Relaxed surfaces of Sc4As2O (I4/mmm)

Miller indices refer to the conventional cell with roughly a = 4.1 Å, c = 14.6 Å. A slab's termination, or an adsorbate's site, needn't be the most stable one. Unless it was free, the lattice is the bulk crystal's, which may come from another functional.

A (103) slab (16 As, 8 O and 32 Sc atoms), relaxed in r2SCAN+rVV10:
56
Lattice="4.0742 0 0 0 19.18 0 0 0 27.4592" pbc="T T F"
Sc 0 1.491 7.239
Sc 0 4.394 8.08
Sc 2.037 13.916 8.158
As 2.037 2.8 8.726
Sc 0 9.777 8.848
Sc 2.037 19.044 8.758
As 0 12.457 8.857
O 0 0.22 8.974
O 2.037 9.799 9.146
As 0 6.692 9.433
As 2.037 16.256 9.448
Sc 2.037 8.237 10.469
Sc 0 17.888 10.494
Sc 0 1.968 10.553
Sc 2.037 4.852 10.586
Sc 2.037 11.556 10.597
Sc 0 14.526 10.622
As 2.037 0.292 11.835
As 0 9.858 11.86
Sc 0 6.969 12.193
Sc 2.037 16.596 12.19
O 2.037 7.168 12.268
O 0 16.798 12.294
As 0 4.087 12.422
As 2.037 13.715 12.441
Sc 2.037 2.359 13.689
Sc 2.037 5.687 13.725
Sc 2.037 9.038 13.734
Sc 0 11.943 13.725
Sc 0 15.294 13.734
Sc 0 18.622 13.77
As 0 7.266 15.018
As 2.037 16.894 15.037
O 2.037 4.183 15.165
O 0 13.813 15.191
Sc 0 4.384 15.269
Sc 2.037 14.012 15.266
As 0 1.509 15.624
As 2.037 11.123 15.599
Sc 2.037 6.455 16.837
Sc 0 9.425 16.862
Sc 0 16.129 16.873
Sc 2.037 19.013 16.906
Sc 2.037 3.093 16.965
Sc 0 12.744 16.99
As 0 4.725 18.011
As 2.037 14.289 18.026
O 0 11.182 18.313
O 2.037 1.581 18.485
As 2.037 8.524 18.602
Sc 2.037 11.204 18.611
Sc 0 1.937 18.701
As 0 18.181 18.734
Sc 0 7.065 19.301
Sc 2.037 16.587 19.38
Sc 2.037 0.31 20.22

A (101) slab (16 As, 8 O and 32 Sc atoms), relaxed in r2SCAN+rVV10:
56
Lattice="4.0742 0 0 0 15.3322 0 0 0 30.611" pbc="T T F"
Sc 2.037 0.396 7.116
O 0 0.458 7.459
Sc 0 2.397 8.529
Sc 2.037 10.142 8.719
As 0 5.043 9.12
As 2.037 12.749 9.095
Sc 2.037 6.928 9.185
Sc 0 14.619 9.24
As 0 8.943 9.919
As 2.037 1.313 10.041
Sc 2.037 3.932 10.811
Sc 0 11.581 10.876
O 2.037 6.809 11.31
Sc 0 6.531 11.396
Sc 2.037 14.198 11.413
O 0 14.368 11.372
Sc 0 1.361 12.041
Sc 2.037 9.063 12.018
As 0 4.051 12.784
As 2.037 11.749 12.927
Sc 2.037 6.077 13.312
Sc 0 13.725 13.36
As 2.037 0.372 13.898
As 0 7.95 13.922
Sc 2.037 3.003 14.619
Sc 0 10.574 14.646
O 2.037 5.216 15.2
Sc 0 5.488 15.258
Sc 2.037 13.18 15.353
O 0 13.451 15.411
Sc 0 0.332 15.992
Sc 2.037 8.094 15.965
As 0 2.964 16.713
As 2.037 10.718 16.689
Sc 2.037 4.943 17.251
Sc 0 12.59 17.299
As 0 6.919 17.684
As 2.037 14.617 17.827
Sc 2.037 1.975 18.57
Sc 0 9.604 18.593
O 2.037 4.3 19.239
Sc 0 4.47 19.198
Sc 2.037 12.137 19.215
O 0 11.859 19.301
Sc 2.037 7.087 19.735
Sc 0 14.736 19.8
As 0 2.023 20.57
As 2.037 9.725 20.692
Sc 2.037 4.049 21.371
Sc 0 11.74 21.426
As 0 5.919 21.516
As 2.037 13.624 21.491
Sc 0 8.526 21.892
Sc 2.037 0.938 22.082
O 2.037 2.877 23.152
Sc 0 2.94 23.495

A (112) slab (16 As, 8 O and 32 Sc atoms), relaxed in r2SCAN+rVV10:
56
Lattice="7.9322 0 0 0 11.5237 0 0 0 25.6367" pbc="T T F"
O 0.422 0 7.656
As 1.834 2.981 8.368
As 1.834 8.543 8.368
Sc 7.329 1.468 8.519
Sc 7.336 4.274 8.479
Sc 7.336 7.249 8.479
Sc 7.329 10.055 8.519
Sc 2.173 0 8.623
Sc 2.256 5.762 8.794
As 4.925 0 9.388
Sc 4.325 2.892 9.413
As 4.958 5.762 9.403
Sc 4.325 8.631 9.413
O 6.826 2.906 9.991
O 6.826 8.618 9.991
As 0.804 0 10.939
As 0.785 5.762 11.003
Sc 1.361 2.907 11.106
Sc 1.361 8.617 11.106
Sc 6.373 1.458 11.426
Sc 6.365 4.309 11.45
Sc 6.365 7.215 11.45
Sc 6.373 10.066 11.426
Sc 3.386 0 11.878
Sc 3.395 5.762 11.939
As 3.935 2.873 12.13
As 3.935 8.651 12.13
O 5.891 0 12.817
O 5.788 5.762 12.819
As 7.744 2.889 13.507
As 7.744 8.635 13.507
Sc 0.351 0 13.698
Sc 0.361 5.762 13.759
Sc 5.314 1.453 14.187
Sc 5.306 4.304 14.21
Sc 5.306 7.22 14.21
Sc 5.314 10.07 14.187
Sc 2.386 2.855 14.531
Sc 2.386 8.669 14.531
As 2.962 0 14.634
As 2.943 5.762 14.698
O 4.853 2.856 15.646
O 4.853 8.668 15.646
As 6.721 0 16.233
Sc 7.354 2.869 16.224
As 6.754 5.762 16.249
Sc 7.354 8.654 16.224
Sc 1.491 0 16.842
Sc 1.574 5.762 17.013
Sc 4.35 4.294 17.118
Sc 4.35 7.23 17.118
Sc 4.343 1.487 17.158
Sc 4.343 10.036 17.158
As 1.913 2.781 17.269
As 1.913 8.743 17.269
O 3.325 5.762 17.98

A (213) slab (24 As, 12 O and 48 Sc atoms), relaxed in r2SCAN+rVV10:
84
Lattice="9.1103 0 0 -1.8221 15.7593 0 0 0 25.1536" pbc="T T F"
Sc 0.111 15.462 7.557
Sc 4.862 0.171 7.909
Sc 2.052 12.929 7.979
Sc 2.985 4.784 8.095
Sc 3.48 7.863 8.206
As 5.423 5.661 8.263
As 4.598 13.672 8.321
O -1.689 15.427 8.388
As 2.841 2.147 8.493
O 8.16 7.49 8.486
As 2.151 10.283 8.539
Sc 7.384 0.457 8.851
Sc 6.393 8.221 8.941
Sc 5.475 3.154 9.393
Sc 8.109 5.689 9.429
Sc 4.572 11.211 9.365
Sc 0.246 8.66 9.542
Sc 7.222 13.544 9.477
O 5.553 0.74 9.866
As 1.814 6.311 9.892
Sc 0.801 0.813 10.037
O 4.56 8.222 9.974
As 0.877 14.195 10.023
As 7.221 10.736 10.123
As 8.186 2.965 10.238
Sc 3.681 0.89 10.795
Sc 4.538 6.088 10.904
Sc 2.804 8.884 10.885
Sc 0.995 11.634 10.945
Sc 1.926 3.718 10.955
Sc 3.66 13.98 10.952
O 0.884 9.178 11.55
As 7.246 6.886 11.642
Sc 6.476 1.268 11.695
O 1.848 1.399 11.706
Sc 5.417 9.119 11.671
As 6.427 14.894 11.656
As 4.607 3.5 11.949
As 3.653 11.364 11.956
Sc -0.975 9.377 12.38
Sc 0.887 6.709 12.527
Sc 6.37 12.27 12.519
Sc 7.312 4.331 12.627
Sc 0.007 14.529 12.634
Sc 0.064 1.663 12.774
As 3.592 7.54 13.205
As 2.725 15.435 13.198
O 6.351 9.641 13.447
Sc 2.782 1.921 13.482
As 0.953 4.153 13.512
Sc 1.723 9.772 13.459
As -0.049 11.905 13.498
O 7.315 1.861 13.604
Sc 3.661 4.952 14.25
Sc 6.274 7.322 14.198
Sc 2.717 12.819 14.201
Sc 5.383 15.165 14.208
Sc 5.395 2.156 14.268
Sc 4.518 10.15 14.359
As 0.013 8.075 14.915
As 0.979 0.303 15.03
Sc 7.398 10.227 15.117
As 5.5 12.604 15.131
O 3.64 2.818 15.179
As 6.386 4.728 15.261
O 2.647 10.3 15.288
Sc 7.953 2.38 15.612
Sc 0.09 5.351 15.725
Sc -0.845 13.255 15.676
Sc 2.724 7.886 15.761
Sc 1.805 15.588 15.789
Sc 1.806 2.819 16.212
Sc 0.815 10.582 16.303
As 6.049 0.757 16.615
O 0.039 3.549 16.667
As 5.359 8.893 16.66
O -1.044 11.372 16.765
As 1.78 13.127 16.832
Sc 4.719 3.177 16.948
As 2.776 5.378 16.891
Sc 5.214 6.256 17.059
Sc 3.337 10.869 17.245
Sc 4.325 13.87 17.174
Sc 6.266 11.336 17.596

A (101) slab (8 As, 4 O and 16 Sc atoms), relaxed in r2SCAN+rVV10 with the first 11 atoms held:
28
Lattice="4.0742 0 0 -2.0371 7.6661 0 0 0 29.9154" pbc="T T F"
Sc 0 1.441 12.073
As 0 4.083 12.802
Sc 2.037 6.042 13.342
As 2.037 0.335 13.882
Sc 2.037 2.977 14.61
Sc 0 5.501 15.306
O 2.037 5.501 15.306
Sc 0 0.358 16.001
As 0 3 16.729
Sc 2.037 4.959 17.269
As 0 6.919 17.809
Sc 2.037 0.385 7.154
O 0 0.471 7.473
Sc 0 2.428 8.512
As 0 5.1 9.054
Sc 2.037 6.968 9.242
As 2.037 1.372 10.052
Sc 2.037 4.002 10.802
Sc 0 6.582 11.388
O 2.037 6.705 11.354
Sc 2.037 1.964 18.585
Sc 0 4.477 19.211
O 2.037 4.218 19.283
Sc 2.037 7.099 19.801
As 0 2.083 20.696
Sc 2.037 4.074 21.421
As 0 5.946 21.509
Sc 2.037 0.884 21.904

A (213) slab (24 As, 12 O and 48 Sc atoms), relaxed in r2SCAN+rVV10:
84
Lattice="7.9322 0 0 2.0927 18.0999 0 0 0 25.2605" pbc="T T F"
Sc 8.951 17.473 7.502
O 7.122 16.667 7.886
Sc 1.196 1.691 8.028
Sc 5.125 17.035 7.996
Sc 6.234 2.608 8.223
As 0.714 4.326 8.291
Sc 7.655 11.975 8.402
As 1.845 13.846 8.404
O 7.231 7.344 8.493
As 5.1 10.904 8.56
As 3.769 1.452 8.73
Sc 6.278 5.657 8.906
Sc 7.42 14.907 8.948
Sc 4.282 13.364 9.307
Sc 3.206 4.115 9.374
Sc 1.092 6.991 9.376
Sc 6.336 8.778 9.509
Sc 2.371 16.222 9.817
O 5.84 3.841 9.905
As 8.766 10.037 9.926
As 3.889 6.816 10.037
Sc 7.385 17.487 10.05
As 7.602 0.876 10.056
O 7.169 13.084 10.106
As 5.01 15.922 10.452
Sc 3.394 9.808 10.773
Sc 8.204 3.582 10.946
Sc 2.285 0.634 11.032
Sc 5.26 2.152 11.006
Sc 6.348 11.378 10.999
Sc 9.263 12.861 11.064
O 5.808 9.433 11.515
As 7.697 6.364 11.602
Sc 5.306 4.845 11.66
Sc 6.431 14.08 11.818
O 4.798 0.323 11.879
As 3.921 12.442 11.921
As 8.762 15.549 11.943
As 2.857 3.32 11.978
Sc 5.316 7.602 12.324
Sc 2.354 6.132 12.506
Sc 8.236 9.075 12.48
Sc 7.233 0.097 12.755
Sc 3.443 15.253 12.781
Sc 6.363 16.726 12.937
As 6.729 2.909 13.283
As 2.917 8.78 13.318
As 7.758 11.886 13.339
O 4.788 5.905 13.381
Sc 5.248 10.248 13.442
Sc 4.28 1.383 13.601
O 5.871 14.895 13.745
As 3.982 17.965 13.659
Sc 7.301 5.594 14.229
Sc 2.416 11.467 14.197
Sc 1.383 2.646 14.315
Sc 4.326 4.076 14.254
Sc 5.331 12.95 14.261
Sc 8.285 14.52 14.488
As 6.669 8.407 14.809
As 1.984 5.352 15.205
Sc 4.294 6.842 15.211
O 4.51 11.244 15.155
As 7.79 17.512 15.223
As 2.913 14.291 15.334
O 3.747 2.388 15.355
Sc 1.376 8.106 15.444
Sc 5.343 15.551 15.752
Sc 6.38 2.113 15.887
Sc 2.655 17.337 15.885
Sc 7.397 10.964 15.953
Sc 4.259 9.421 16.312
Sc 3.309 0.572 16.355
As 5.817 4.777 16.531
As 6.579 13.424 16.701
O 4.448 16.985 16.767
As 1.902 10.482 16.857
Sc 4.024 12.353 16.858
As 0.94 1.902 16.969
Sc 3.352 3.62 17.038
Sc 8.39 4.538 17.232
Sc 6.554 7.293 17.264
O 4.557 7.661 17.375
Sc 2.728 6.856 17.759

A (211) slab (24 As, 12 O and 48 Sc atoms), relaxed in r2SCAN+rVV10:
84
Lattice="9.1103 0 0 -3.6441 14.8929 0 0 0 25.7502" pbc="T T F"
Sc 4.338 14.8 7.543
O -0.075 14.205 7.631
As 0.367 9.648 8.183
Sc -1.852 14.827 8.201
As 6.57 2.048 8.343
Sc 6.598 4.733 8.252
Sc 4.537 7.316 8.312
Sc 0.23 12.318 8.253
As 0.002 5.258 8.746
Sc -1.549 7.772 8.733
As 2.817 12.912 8.811
Sc 4.711 0.25 9.021
O 2.882 6.713 9.156
O 9.094 0.011 9.251
Sc -0.014 2.606 9.301
Sc 2.78 10.309 9.31
Sc 1.071 7.592 9.713
As 5.447 9.548 9.767
Sc 5.442 12.382 9.83
Sc 2.637 4.819 9.9
As 2.665 2.074 9.988
Sc 7.346 0.172 10.388
As 5.462 5.5 10.513
As -0.992 12.976 10.556
O -0.809 7.847 10.754
Sc -0.766 10.269 10.799
Sc 5.557 2.809 10.936
Sc 3.53 7.674 11.001
Sc 0.881 0.198 11.148
O 5.422 0.319 11.08
Sc -0.898 5.05 11.389
Sc 1.814 12.598 11.461
Sc 6.435 7.796 11.725
As 1.877 9.82 11.771
Sc 3.568 0.312 11.931
As 8.203 2.326 11.918
As 1.848 5.767 12.253
As 4.506 13.226 12.337
Sc 4.58 10.466 12.495
Sc 1.805 3.037 12.627
Sc 0.121 7.888 12.668
O 4.606 8.038 12.732
O 1.771 0.3 13.018
Sc 6.257 0.45 13.083
Sc 4.572 5.301 13.124
Sc -1.847 12.765 13.255
As -1.773 10.005 13.414
As 4.529 2.571 13.497
As 7.285 6.012 13.833
Sc 2.809 8.026 13.819
Sc -0.058 0.542 14.025
As 0.857 13.411 13.979
Sc 0.919 10.633 14.289
Sc 7.276 3.288 14.362
Sc 5.496 8.14 14.602
Sc 2.847 0.664 14.749
O 0.955 8.019 14.67
Sc 0.821 5.529 14.815
O 7.186 0.491 14.996
Sc 3.499 12.962 14.951
As 0.915 2.838 15.237
As 3.725 10.255 15.194
Sc -0.969 8.166 15.362
Sc 3.74 3.519 15.85
As 3.712 6.264 15.762
Sc 6.401 10.849 15.92
Sc 5.306 0.746 16.037
As -2.714 13.683 15.983
Sc 6.391 5.732 16.45
Sc -0.047 12.922 16.44
O 6.393 8.327 16.499
O 3.495 1.625 16.594
Sc 1.666 8.088 16.729
As -0.083 10.319 16.94
Sc 7.926 0.566 17.017
As 6.375 3.08 17.005
Sc 1.84 1.022 17.439
As -0.193 6.29 17.408
Sc -0.22 3.605 17.498
Sc 4.585 8.404 17.549
Sc 2.503 10.913 17.497
As 2.366 13.583 17.568
O 2.808 9.026 18.119
Sc -1.605 8.431 18.208

A (312) slab (18 As, 9 O and 36 Sc atoms), relaxed in r2SCAN+rVV10 with the first 21 atoms held:
63
Lattice="7.9322 0 0 3.7468 12.1851 0 0 0 25.9741" pbc="T T F"
O 6.886 1.003 11.258
As 6.687 7.746 11.607
Sc 1.393 1.841 11.707
Sc 5.316 5.232 11.892
Sc 11.156 11.324 11.892
Sc 9.24 8.623 12.077
As 3.946 2.718 12.178
O 3.747 9.461 12.527
As 7.733 4.018 12.876
Sc 6.186 10.298 12.977
Sc 6.363 1.504 13.162
Sc 4.27 7.597 13.162
Sc 2.354 4.895 13.347
As 8.739 11.175 13.447
O 4.793 5.733 13.796
As 0.847 0.291 14.145
Sc 7.232 6.571 14.246
Sc 5.316 3.869 14.431
Sc 3.224 9.962 14.431
Sc 3.401 1.168 14.616
As 9.785 7.448 14.716
O 4.425 12.072 7.675
Sc 4.535 10.082 7.922
As 7.647 6.788 7.96
Sc 6.606 4.218 8.077
O 3.959 8.169 8.308
Sc 2.287 0.858 8.419
As 4.905 1.912 8.507
Sc 10.002 7.664 8.762
Sc 5.219 6.734 9.047
Sc 7.262 0.542 9.061
As 8.761 2.987 9.213
Sc 7.242 9.289 9.467
As 9.776 10.23 9.728
Sc 3.38 3.861 9.758
O 5.938 4.839 9.909
Sc 4.277 8.92 10.546
As 5.674 11.419 10.534
Sc 8.161 5.617 10.566
Sc 6.335 2.92 10.694
Sc 4.447 0.19 10.924
As 2.888 6.388 10.974
O 5.788 2.012 15.167
Sc 8.281 2.819 15.412
As 5.651 8.805 15.353
Sc 6.373 0.086 15.648
Sc 4.257 6.283 15.772
Sc 8.313 9.561 15.76
As 2.899 3.786 15.922
O 10.514 10.343 16.413
As 6.7 4.969 16.582
Sc 5.165 11.321 16.568
Sc 9.207 5.932 16.842
As 3.963 0.029 17.167
Sc 5.472 2.479 17.245
Sc 3.318 8.444 17.262
Sc 6.451 7.524 17.576
As 7.79 1.058 17.826
Sc 2.386 2.069 17.92
O 4.566 6.971 18.006
Sc 3.885 5.106 18.347
Sc 9.857 10.945 18.259
As 8.825 8.376 18.362

A (105) slab (10 As, 5 O and 20 Sc atoms), relaxed in r2SCAN+rVV10 with the first 12 atoms held:
35
Lattice="4.0742 0 0 -2.0371 12.5843 0 0 0 26.1159" pbc="T T F"
Sc 2.037 1.043 11.488
As 2.037 9.136 12.235
Sc 2.037 4.229 12.41
O 0 11.978 12.684
Sc 2.037 11.978 12.684
Sc 0 7.143 12.958
As 0 2.236 13.133
Sc 0 10.329 13.88
As 2.037 5.838 14.628
Sc 2.037 0.931 14.803
O 0 8.681 15.077
Sc 2.037 8.681 15.077
As 0 2.909 7.655
Sc 0 6.25 7.846
Sc 2.037 10.523 7.924
Sc 2.037 0.773 8.098
O 2.037 6.086 8.092
As 0 8.814 8.489
Sc 2.037 4.194 8.886
Sc 2.037 7.485 9.938
As 2.037 12.418 9.885
Sc 0 2.623 10.351
O 2.037 2.972 10.604
Sc 0 10.431 10.646
As 0 5.559 10.715
Sc 0 3.815 15.521
As 2.037 11.503 15.477
Sc 0 7.053 16.43
As 2.037 2.53 17.079
Sc 0 10.278 17.121
O 0 5.154 17.443
Sc 0 0.701 17.502
Sc 2.037 5.45 17.747
As 2.037 8.323 17.797
Sc 0 3.511 18.818

A (217) slab (32 As, 16 O and 64 Sc atoms), relaxed in r2SCAN+rVV10:
112
Lattice="9.1103 0 0 1.8221 19.5231 0 0 0 25.9358" pbc="T T F"
Sc 5.087 9.734 7.528
Sc 6.99 0.195 7.785
O 10.719 19.309 7.768
As 7.021 7.776 8.042
Sc 8.263 10.176 8.09
Sc 4.439 6.818 8.244
As 9.372 12.97 8.188
Sc 5.421 16.714 8.206
As 8.063 17.288 8.215
As 8.431 3.523 8.424
Sc 2.075 10.896 8.611
Sc 2.669 14.534 8.56
Sc 0.783 1.248 8.678
Sc 1.841 4.727 8.691
O 6.372 10.861 8.704
O 5.528 1.013 8.917
Sc 1.852 17.764 9.128
Sc 1.149 7.892 9.291
Sc 3.687 1.773 9.355
Sc 4.592 11.722 9.497
As 5.366 14.415 9.592
As 4.494 18.677 9.603
As 4.564 4.531 9.656
As 3.689 8.883 9.67
Sc 7.343 5.787 9.821
Sc 7.33 12.276 9.944
Sc 6.542 2.432 10.007
Sc 8.263 15.386 9.982
O 1.857 2.062 10.379
Sc 7.232 18.861 10.446
Sc 6.327 9.065 10.547
O 2.743 11.714 10.493
As 9.044 10.047 10.785
Sc 10.05 12.696 10.811
As 8.182 0.23 10.88
As 1.834 15.54 10.95
Sc 9.232 3.029 11.009
As 0.874 5.761 11.089
O 8.218 13.595 11.312
Sc 3.64 6.78 11.416
Sc 4.526 16.577 11.386
Sc 2.759 3.547 11.566
Sc 3.55 13.358 11.552
O 7.324 3.275 11.79
Sc 1.802 0.403 11.868
Sc 2.702 10.139 11.943
As 4.578 1.415 12.21
Sc 5.49 4.124 12.221
As 5.581 11.281 12.15
Sc 6.385 13.964 12.215
As 6.462 6.877 12.297
As 7.246 16.734 12.272
Sc 9.103 8.06 12.647
Sc 9.998 17.72 12.726
Sc 9.163 14.498 12.935
O 3.666 4.781 12.968
Sc 8.146 4.786 13.001
O 4.533 14.504 12.968
Sc 7.311 1.565 13.209
Sc 8.206 11.225 13.289
As 1.738 12.407 13.639
As 0.953 2.55 13.664
Sc 1.814 5.32 13.721
Sc 2.709 15.16 13.715
As 3.621 17.869 13.726
As 2.618 8.003 13.786
Sc 5.497 9.145 13.993
O 9.985 16.009 14.146
Sc 6.397 18.882 14.068
Sc 4.649 5.926 14.384
Sc 5.44 15.738 14.37
Sc 3.674 2.707 14.549
Sc 4.559 12.504 14.52
O 9.091 5.689 14.624
As 7.326 13.523 14.847
Sc 8.078 16.255 14.926
As 6.365 3.744 14.986
Sc 7.259 6.588 15.125
As 9.128 19.054 15.056
As 8.265 9.237 15.151
O 5.456 7.57 15.443
Sc 1.873 10.219 15.389
Sc 0.967 0.424 15.49
O 6.343 17.223 15.556
Sc 1.657 16.852 15.929
Sc 9.046 3.898 15.954
Sc 0.869 7.008 15.992
Sc 9.966 13.497 16.115
As 3.706 0.607 16.333
As 2.834 4.869 16.344
As 4.51 10.402 16.266
As 3.635 14.753 16.279
Sc 3.608 7.562 16.439
Sc 7.05 11.392 16.645
Sc 4.512 17.511 16.581
Sc 6.347 1.52 16.808
O 2.672 18.271 17.019
O 1.827 8.423 17.232
Sc 6.358 14.557 17.245
Sc 6.125 8.389 17.325
Sc 7.416 18.036 17.258
Sc 5.531 4.75 17.376
As 8.879 15.761 17.512
As 9.247 1.996 17.721
Sc 2.778 2.57 17.73
As 7.938 6.315 17.748
Sc 3.761 12.466 17.692
Sc 9.046 9.109 17.846
As 1.178 11.509 17.894
Sc 10.32 19.089 18.151
O 8.413 19.499 18.168
Sc 3.112 9.55 18.408

A (103) slab (16 As, 8 O and 32 Sc atoms), relaxed in r2SCAN+rVV10:
56
Lattice="4.0742 0 0 0 19.18 0 0 0 27.6556" pbc="T T F"
Sc 0 9.176 7.551
Sc 2.037 3.398 7.711
Sc 0 15.484 8.449
O 0 10.912 8.456
Sc 2.037 11.489 8.75
Sc 0 1.493 8.875
O 2.037 1.809 9.076
As 0 4.374 9.093
As 2.037 8.314 9.113
As 2.037 14.12 9.244
As 0 17.861 9.597
Sc 0 6.72 10.354
Sc 0 10.085 10.448
Sc 2.037 0.299 10.619
Sc 2.037 3.478 10.854
Sc 2.037 16.212 10.992
Sc 0 13.412 11.098
O 0 8.373 11.685
As 2.037 11.503 11.715
As 0 1.878 11.972
Sc 2.037 8.709 11.998
O 2.037 18.216 12.318
As 2.037 5.754 12.439
Sc 0 18.313 12.426
As 0 15.474 12.915
Sc 0 7.431 13.544
Sc 0 4.071 13.708
Sc 2.037 13.603 13.769
Sc 2.037 1.332 13.947
Sc 0 10.979 13.887
Sc 2.037 17.152 14.112
As 2.037 9.109 14.74
Sc 2.037 6.27 15.23
As 0 18.828 15.217
O 0 6.366 15.338
As 2.037 3.525 15.683
Sc 0 15.874 15.657
As 0 13.079 15.941
O 2.037 16.21 15.971
Sc 2.037 11.171 16.557
Sc 0 8.371 16.664
Sc 0 1.925 16.801
Sc 0 5.104 17.036
Sc 2.037 14.498 17.208
Sc 2.037 17.863 17.302
As 2.037 6.722 18.058
As 0 10.463 18.411
As 0 16.269 18.543
As 2.037 1.029 18.562
O 0 3.594 18.579
Sc 2.037 3.91 18.78
Sc 0 13.094 18.906
Sc 2.037 9.099 19.207
O 2.037 13.671 19.2
Sc 0 2.005 19.945
Sc 2.037 15.407 20.105

A (107) slab (24 As, 12 O and 48 Sc atoms), relaxed in r2SCAN+rVV10 with the first 32 atoms held:
84
Lattice="4.0742 0 0 0 32.1223 0 0 0 26.1485" pbc="T T F"
Sc 0 8.827 11.199
O 2.037 8.827 11.199
O 0 24.888 11.199
Sc 2.037 24.888 11.199
Sc 2.037 13.648 11.649
Sc 0 29.71 11.649
Sc 2.037 7.018 12.137
As 0 11.57 12.067
Sc 0 23.079 12.137
As 2.037 27.632 12.067
As 0 2.465 12.207
As 2.037 18.527 12.207
Sc 2.037 0.388 12.625
Sc 0 16.449 12.625
Sc 0 5.209 13.074
O 2.037 5.209 13.074
O 0 21.271 13.074
Sc 2.037 21.271 13.074
Sc 2.037 10.031 13.524
Sc 0 26.092 13.524
As 0 7.953 13.941
As 2.037 24.014 13.941
Sc 2.037 3.401 14.012
Sc 0 19.462 14.012
As 2.037 14.909 14.082
As 0 30.971 14.082
Sc 0 12.831 14.5
Sc 2.037 28.893 14.5
Sc 0 1.592 14.949
O 2.037 1.592 14.949
O 0 17.653 14.949
Sc 2.037 17.653 14.949
Sc 2.037 0.43 7.411
O 0 0.227 7.591
Sc 0 4.612 8.134
Sc 2.037 20.464 8.157
As 2.037 2.856 8.44
Sc 2.037 14.532 8.363
As 0 18.757 8.443
Sc 0 30.511 8.444
As 2.037 25.627 8.547
As 0 9.613 8.572
Sc 2.037 7.523 8.909
Sc 0 23.606 8.94
Sc 0 12.476 9.111
Sc 2.037 28.45 9.087
O 2.037 12.684 9.411
O 0 28.64 9.366
Sc 0 1.348 9.681
Sc 2.037 17.374 9.762
Sc 2.037 10.638 10.086
Sc 0 26.666 10.092
As 0 15.264 10.183
As 2.037 31.326 10.196
As 2.037 22.131 10.347
As 0 6.094 10.375
Sc 0 20.095 10.822
Sc 2.037 4.049 10.855
Sc 2.037 6.384 15.327
Sc 0 22.431 15.294
As 0 4.349 15.802
As 2.037 20.386 15.774
As 2.037 11.216 15.965
As 0 27.276 15.953
Sc 0 15.841 16.063
Sc 2.037 31.936 16.057
Sc 0 9.106 16.387
Sc 2.037 25.132 16.468
O 0 13.796 16.738
O 2.037 29.962 16.782
Sc 2.037 14.004 17.038
Sc 0 30.153 17.062
Sc 2.037 2.874 17.209
Sc 0 18.957 17.239
As 0 0.853 17.601
As 2.037 16.867 17.577
As 2.037 7.723 17.705
As 0 23.624 17.709
Sc 2.037 28.091 17.705
Sc 0 11.948 17.786
Sc 0 6.016 17.991
Sc 2.037 21.868 18.014
O 2.037 26.253 18.558
Sc 0 26.05 18.738

A (114) slab (10 As, 5 O and 20 Sc atoms), relaxed in r2SCAN+rVV10:
35
Lattice="5.7618 0 0 2.8809 9.3711 0 0 0 26.2601" pbc="T T F"
Sc 1.365 0.944 7.585
As 5.99 3.338 7.766
Sc 3.127 3.522 8.245
O 5.723 0.145 8.698
Sc 6.863 8.564 9.111
Sc 5.8 5.297 9.497
As 2.912 5.799 9.634
Sc 4.066 8.265 9.746
As 2.778 1.473 9.958
Sc 5.591 1.88 10.214
O 5.813 7.374 10.483
Sc 2.944 3.687 11.609
Sc 7.298 6.774 11.874
As 5.818 4.135 11.984
Sc 4.445 6.652 12.003
As 2.942 9.144 12.11
Sc 2.899 0.35 12.494
O 2.905 5.828 13.13
Sc 5.78 1.935 13.766
As 2.942 2.513 14.15
Sc 4.445 5.005 14.258
As 5.818 7.522 14.276
Sc 1.536 4.883 14.387
Sc 2.944 7.97 14.651
O 5.813 4.283 15.778
Sc 2.71 0.406 16.046
As 5.659 0.813 16.302
Sc 4.066 3.392 16.514
As 2.912 5.858 16.626
Sc 5.8 6.36 16.763
Sc 1.101 3.093 17.149
O 2.842 2.141 17.562
Sc 3.127 8.135 18.015
As 5.99 8.319 18.494
Sc 4.246 1.341 18.675

A (109) slab (14 As, 7 O and 28 Sc atoms), relaxed in r2SCAN+rVV10 with the first 18 atoms held:
49
Lattice="4.0742 0 0 -2.0371 19.7675 0 0 0 25.4197" pbc="T T F"
As 0 18.638 10.858
Sc 0 12.21 11.258
O 2.037 12.21 11.258
As 0 5.782 11.658
Sc 2.037 3.674 11.877
Sc 2.037 10.321 12.02
Sc 2.037 16.967 12.163
As 0 14.859 12.382
Sc 0 8.431 12.781
O 2.037 8.431 12.781
As 0 2.003 13.181
Sc 0 19.663 13.4
Sc 2.037 6.542 13.543
Sc 2.037 13.189 13.686
As 0 11.081 13.905
Sc 0 4.652 14.305
O 2.037 4.652 14.305
As 2.037 17.992 14.704
Sc 0 2.234 7.354
Sc 0 8.104 7.802
As 2.037 6.377 7.931
Sc 2.037 0.182 8.086
O 0 0.312 8.31
As 0 13.194 8.69
Sc 2.037 11.132 8.875
Sc 2.037 18.073 9.041
Sc 0 4.861 9.116
As 2.037 2.763 9.299
Sc 0 16.002 9.482
O 2.037 16.112 9.802
As 0 9.541 10.151
Sc 2.037 14.078 10.3
Sc 2.037 7.46 10.429
Sc 0 1.08 10.569
Sc 0 15.727 15.027
Sc 2.037 9.418 15.134
Sc 2.037 2.782 15.243
As 0 7.332 15.416
O 2.037 0.768 15.835
Sc 0 0.929 16.112
As 2.037 14.108 16.151
Sc 0 12.108 16.456
Sc 0 18.567 16.532
Sc 2.037 5.736 16.681
As 0 3.695 16.883
O 0 16.661 17.213
Sc 2.037 16.407 17.391
As 2.037 10.562 17.603
Sc 0 8.839 17.733

A (112) slab (8 As, 4 O and 16 Sc atoms), relaxed in r2SCAN+rVV10 with the first 12 atoms held:
28
Lattice="5.7618 0 0 0 7.9322 0 0 0 24.8986" pbc="T T F"
Sc 0 0.346 10.347
Sc 1.44 5.316 10.738
Sc 4.321 5.316 10.738
Sc 2.881 2.354 11.129
As 0 2.899 11.342
O 2.881 4.793 12.08
As 0 6.687 12.818
Sc 2.881 7.232 13.031
Sc 1.44 4.27 13.422
Sc 4.321 4.27 13.422
Sc 0 1.308 13.814
As 2.881 1.853 14.026
As 0 0.822 7.582
Sc 1.385 6.337 7.817
Sc 4.377 6.337 7.817
Sc 2.881 1.237 8.02
Sc 0 3.301 8.652
As 2.881 3.936 8.67
O 0 5.922 9.355
As 2.881 7.676 10.227
O 0 3.805 14.884
As 2.881 5.674 15.516
Sc 0 6.244 15.53
Sc 2.881 0.503 16.334
Sc 1.421 3.279 16.363
Sc 4.34 3.279 16.363
As 0 0.812 16.499
O 2.881 2.285 17.264
